Relaxed structures from a DFT study of these cases:
- HfCl4 adsorbed on a full inhibitor layer of bis(dimethylamino)dimethylsilane (bound by SiMe2(NMe2)2 → SiC6H17N2* + ½ H2; 2.0 per nm²) on bare Mo(110)
- the reaction HfCl4 → HfCl3* + Cl* at a full inhibitor layer of bis(dimethylamino)dimethylsilane (bound by SiMe2(NMe2)2 → SiC6H17N2* + ½ H2; 2.0 per nm²) on bare Mo(110)
- the reaction [C6H17N2Si]* + HfCl4 → Cl* + [C6H17N2Si]HfCl3* at a full inhibitor layer of bis(dimethylamino)dimethylsilane (bound by SiMe2(NMe2)2 → SiC6H17N2* + ½ H2; 2.0 per nm²) on bare Mo(110)
- HfCl4 adsorbed on a full inhibitor layer of bis(dimethylamino)dimethylsilane (bound by SiMe2(NMe2)2 → SiC6H17N2* + ½ H2; 2.0 per nm²), less one molecule per cell, on bare Mo(110)

They can include metastable forms and reference structures, such as a clean host or a free molecule. Learned potentials proposed many of the starting structures, and made any amorphous part.

A slab (C12Cl4H34HfMo88N4Si2), relaxed in r2SCAN+rVV10 with the first 44 atoms held:
145
Lattice="12.9631 0 0 -6.1003 11.8623 0 0 0 27.5" pbc="T T F"
Mo 6.482 0 6
Mo 9.15 0.539 6
Mo 11.819 1.078 6
Mo 1.525 1.618 6
Mo 4.194 2.157 6
Mo 6.863 2.696 6
Mo 9.532 3.235 6
Mo -0.762 3.774 6
Mo 1.906 4.314 6
Mo 4.575 4.853 6
Mo 7.244 5.392 6
Mo -3.05 5.931 6
Mo -0.381 6.47 6
Mo 2.288 7.01 6
Mo 4.957 7.549 6
Mo 7.625 8.088 6
Mo -2.669 8.627 6
Mo 0 9.166 6
Mo 2.669 9.706 6
Mo 5.338 10.245 6
Mo -4.957 10.784 6
Mo -2.288 11.323 6
Mo 0 0 8.223
Mo 2.669 0.539 8.223
Mo 5.338 1.078 8.223
Mo 8.007 1.618 8.223
Mo 10.676 2.157 8.223
Mo 0.381 2.696 8.223
Mo 3.05 3.235 8.223
Mo 5.719 3.774 8.223
Mo 8.388 4.314 8.223
Mo -1.906 4.853 8.223
Mo 0.763 5.392 8.223
Mo 3.431 5.931 8.223
Mo 6.1 6.47 8.223
Mo 8.769 7.01 8.223
Mo -1.525 7.549 8.223
Mo 1.144 8.088 8.223
Mo 3.813 8.627 8.223
Mo 6.482 9.166 8.223
Mo -3.813 9.706 8.223
Mo -1.144 10.245 8.223
Mo 1.525 10.784 8.223
Mo 4.194 11.323 8.223
Mo 4.194 2.146 10.447
Mo 6.862 2.71 10.439
Mo -0.382 6.457 10.44
Mo 2.287 7.02 10.447
Mo 5.352 10.232 10.438
Mo -4.971 10.796 10.438
Mo 6.484 0.006 10.464
Mo 9.159 0.546 10.478
Mo 11.807 1.067 10.462
Mo 1.533 1.611 10.46
Mo 9.519 3.232 10.474
Mo -0.775 3.751 10.473
Mo 1.907 4.329 10.462
Mo 4.574 4.835 10.466
Mo 7.257 5.414 10.472
Mo -3.037 5.934 10.473
Mo 4.948 7.556 10.46
Mo 7.637 8.097 10.464
Mo -2.678 8.62 10.48
Mo 0 9.161 10.466
Mo 2.674 9.719 10.465
Mo -2.293 11.309 10.468
Mo 2.643 0.55 12.601
Mo 5.364 1.091 12.556
Mo 7.987 1.66 12.639
Mo 0.367 2.705 12.553
Mo 5.678 3.817 12.59
Mo 8.403 4.33 12.595
Mo -1.925 4.84 12.602
Mo 0.801 5.349 12.579
Mo 6.113 6.458 12.555
Mo -1.503 7.509 12.634
Mo 1.123 8.08 12.56
Mo 3.841 8.619 12.601
Mo 6.499 9.177 12.57
Mo -3.75 9.717 12.625
Mo -1.154 10.308 12.639
Mo 1.536 10.725 12.636
Mo 4.131 11.309 12.625
Mo 6.844 11.845 12.563
Mo 10.725 2.106 12.725
Mo 3.131 3.203 12.668
Mo 3.354 5.966 12.668
Mo 8.722 7.058 12.726
C -2.684 10.05 14.617
C 3.065 10.974 14.614
H -1.577 10.265 14.72
H 1.956 10.766 14.717
H -2.423 5.539 14.848
H 8.908 3.624 14.861
H 7.669 9.563 14.889
H 5.675 11.457 14.898
H -0.036 0.962 15
N 7.957 1.746 15.003
Cl 2.793 2.044 14.986
Cl 3.664 7.134 14.998
N -1.471 7.415 14.999
H 6.52 8.194 14.998
N 10.889 1.535 15.124
H 5.848 1.785 15.119
H 7.143 3.679 15.133
Hf 3.268 4.587 15.135
H -0.654 5.483 15.108
H 0.638 7.38 15.115
N 8.559 7.626 15.123
H 3.503 10.131 15.164
H -3.127 10.89 15.167
H 6.559 0.18 15.396
C 11.978 0.558 15.387
C 8.066 3.16 15.397
C -1.577 5.999 15.381
C 7.469 8.602 15.383
H -0.077 8.982 15.4
Si 9.333 0.715 15.511
Si -2.847 8.445 15.51
C 6.684 1.246 15.586
H -0.73 3.078 15.62
H 7.225 6.075 15.619
C -0.2 7.915 15.585
H 10.537 3.521 15.811
H 8.923 5.646 15.825
C 11.252 2.717 15.94
C 8.201 6.445 15.944
H 12.111 0.387 16.464
H 8.215 3.284 16.481
H -1.719 5.863 16.464
H 7.337 8.778 16.459
Cl 5.15 4.393 16.599
Cl 1.354 4.776 16.558
H 6.64 1.446 16.663
H -0.155 7.709 16.661
H 11.313 2.458 17.005
H 8.131 6.71 17.006
C 9.256 0.538 17.376
C -2.768 8.614 17.376
H -1.914 9.23 17.662
H 2.3 11.784 17.66
H 10.149 0.035 17.755
H -3.662 9.113 17.759
H 9.168 1.492 17.902
H -2.677 7.657 17.897
